Relaxed structures from a DFT study of AlH3 adsorbed on Ir(111)

They can include metastable forms and reference structures, such as a clean host or a free molecule. Learned potentials proposed many of the starting structures, and made any amorphous part.

A slab (AlH3Ir96), relaxed in rev-vdW-DF2 with the first 64 atoms held:
100
Lattice="10.9144 0 0 -5.4572 9.4522 0 0 0 27.5" pbc="T T F"
Ir 1.364 0.788 6
Ir 4.093 0.788 6
Ir 6.822 0.788 6
Ir 9.55 0.788 6
Ir 0 3.151 6
Ir 2.729 3.151 6
Ir 5.457 3.151 6
Ir 8.186 3.151 6
Ir -1.364 5.514 6
Ir 1.364 5.514 6
Ir 4.093 5.514 6
Ir 6.822 5.514 6
Ir -2.729 7.877 6
Ir 0 7.877 6
Ir 2.729 7.877 6
Ir 5.457 7.877 6
Ir 0 0 8.228
Ir 2.729 0 8.228
Ir 5.457 0 8.228
Ir 8.186 0 8.228
Ir -1.364 2.363 8.228
Ir 1.364 2.363 8.228
Ir 4.093 2.363 8.228
Ir 6.822 2.363 8.228
Ir -2.729 4.726 8.228
Ir 0 4.726 8.228
Ir 2.729 4.726 8.228
Ir 5.457 4.726 8.228
Ir -4.093 7.089 8.228
Ir -1.364 7.089 8.228
Ir 1.364 7.089 8.228
Ir 4.093 7.089 8.228
Ir 0 1.575 10.456
Ir 2.729 1.575 10.456
Ir 5.457 1.575 10.456
Ir 8.186 1.575 10.456
Ir -1.364 3.938 10.456
Ir 1.364 3.938 10.456
Ir 4.093 3.938 10.456
Ir 6.822 3.938 10.456
Ir -2.729 6.301 10.456
Ir 0 6.301 10.456
Ir 2.729 6.301 10.456
Ir 5.457 6.301 10.456
Ir -4.093 8.665 10.456
Ir -1.364 8.665 10.456
Ir 1.364 8.665 10.456
Ir 4.093 8.665 10.456
Ir 1.364 0.788 12.684
Ir 4.093 0.788 12.684
Ir 6.822 0.788 12.684
Ir 9.55 0.788 12.684
Ir 0 3.151 12.684
Ir 2.729 3.151 12.684
Ir 5.457 3.151 12.684
Ir 8.186 3.151 12.684
Ir -1.364 5.514 12.684
Ir 1.364 5.514 12.684
Ir 4.093 5.514 12.684
Ir 6.822 5.514 12.684
Ir -2.729 7.877 12.684
Ir 0 7.877 12.684
Ir 2.729 7.877 12.684
Ir 5.457 7.877 12.684
Ir 0.014 0.006 14.891
Ir 1.381 2.348 14.916
Ir 4.089 2.341 14.917
Ir -1.351 2.358 14.904
Ir 6.817 2.354 14.902
Ir -2.72 4.735 14.9
Ir 0.008 4.726 14.907
Ir 2.737 4.718 14.892
Ir 5.461 4.722 14.903
Ir -4.073 7.094 14.894
Ir -1.362 7.105 14.914
Ir 1.366 7.091 14.894
Ir 4.102 7.088 14.893
Ir -2.725 9.45 14.937
Ir -0.015 9.447 14.913
Ir 2.73 9.448 14.904
Ir -0.013 1.574 17.081
Ir 5.505 1.586 17.077
Ir 8.202 1.573 17.08
Ir -1.354 3.933 17.081
Ir 6.841 3.934 17.08
Ir 1.371 3.955 17.073
Ir 4.122 3.956 17.075
Ir -2.722 6.274 17.079
Ir 0.028 6.274 17.076
Ir 2.748 6.296 17.075
Ir 5.47 6.295 17.079
Ir -4.145 8.627 17.118
Ir 1.409 8.661 17.078
Ir 4.106 8.653 17.075
Ir 2.74 1.639 17.217
Ir -1.284 8.621 17.218
H 2.79 1.957 18.812
H -0.98 8.49 18.81
Al -2.833 9.368 19.065
H -2.881 9.339 20.642

A slab (AlH3Ir96), relaxed in rev-vdW-DF2 with the first 64 atoms held:
100
Lattice="10.9144 0 0 -5.4572 9.4522 0 0 0 27.5" pbc="T T F"
Ir 1.364 0.788 6
Ir 4.093 0.788 6
Ir 6.822 0.788 6
Ir 9.55 0.788 6
Ir 0 3.151 6
Ir 2.729 3.151 6
Ir 5.457 3.151 6
Ir 8.186 3.151 6
Ir -1.364 5.514 6
Ir 1.364 5.514 6
Ir 4.093 5.514 6
Ir 6.822 5.514 6
Ir -2.729 7.877 6
Ir 0 7.877 6
Ir 2.729 7.877 6
Ir 5.457 7.877 6
Ir 0 0 8.228
Ir 2.729 0 8.228
Ir 5.457 0 8.228
Ir 8.186 0 8.228
Ir -1.364 2.363 8.228
Ir 1.364 2.363 8.228
Ir 4.093 2.363 8.228
Ir 6.822 2.363 8.228
Ir -2.729 4.726 8.228
Ir 0 4.726 8.228
Ir 2.729 4.726 8.228
Ir 5.457 4.726 8.228
Ir -4.093 7.089 8.228
Ir -1.364 7.089 8.228
Ir 1.364 7.089 8.228
Ir 4.093 7.089 8.228
Ir 0 1.575 10.456
Ir 2.729 1.575 10.456
Ir 5.457 1.575 10.456
Ir 8.186 1.575 10.456
Ir -1.364 3.938 10.456
Ir 1.364 3.938 10.456
Ir 4.093 3.938 10.456
Ir 6.822 3.938 10.456
Ir -2.729 6.301 10.456
Ir 0 6.301 10.456
Ir 2.729 6.301 10.456
Ir 5.457 6.301 10.456
Ir -4.093 8.665 10.456
Ir -1.364 8.665 10.456
Ir 1.364 8.665 10.456
Ir 4.093 8.665 10.456
Ir 1.364 0.788 12.684
Ir 4.093 0.788 12.684
Ir 6.822 0.788 12.684
Ir 9.55 0.788 12.684
Ir 0 3.151 12.684
Ir 2.729 3.151 12.684
Ir 5.457 3.151 12.684
Ir 8.186 3.151 12.684
Ir -1.364 5.514 12.684
Ir 1.364 5.514 12.684
Ir 4.093 5.514 12.684
Ir 6.822 5.514 12.684
Ir -2.729 7.877 12.684
Ir 0 7.877 12.684
Ir 2.729 7.877 12.684
Ir 5.457 7.877 12.684
Ir 5.469 0.006 14.898
Ir 8.19 0.009 14.902
Ir 10.91 0.005 14.902
Ir 1.357 2.359 14.899
Ir 4.108 2.362 14.899
Ir 6.837 2.368 14.936
Ir 9.537 2.362 14.925
Ir 0.005 4.721 14.873
Ir 2.734 4.72 14.904
Ir 5.468 4.719 14.903
Ir 8.184 4.703 14.927
Ir -1.367 7.074 14.9
Ir 1.365 7.09 14.903
Ir 4.096 7.088 14.908
Ir 6.828 7.074 14.901
Ir -2.727 9.448 14.895
Ir 5.427 1.546 17.078
Ir 0.037 1.559 17.088
Ir 2.736 1.563 17.075
Ir 1.371 3.932 17.074
Ir 4.073 3.93 17.075
Ir -1.312 3.951 17.118
Ir -2.716 6.32 17.085
Ir 0.008 6.287 17.076
Ir 2.729 6.292 17.08
Ir 5.455 6.311 17.075
Ir 1.361 8.636 17.073
Ir 4.111 8.637 17.076
Ir -4.082 8.657 17.079
Ir -1.358 8.653 17.078
Ir 8.197 1.513 17.222
Ir 6.779 3.959 17.229
H 8.15 1.175 18.813
H 6.451 4.077 18.817
Al 8.322 3.222 19.091
H 8.369 3.247 20.669
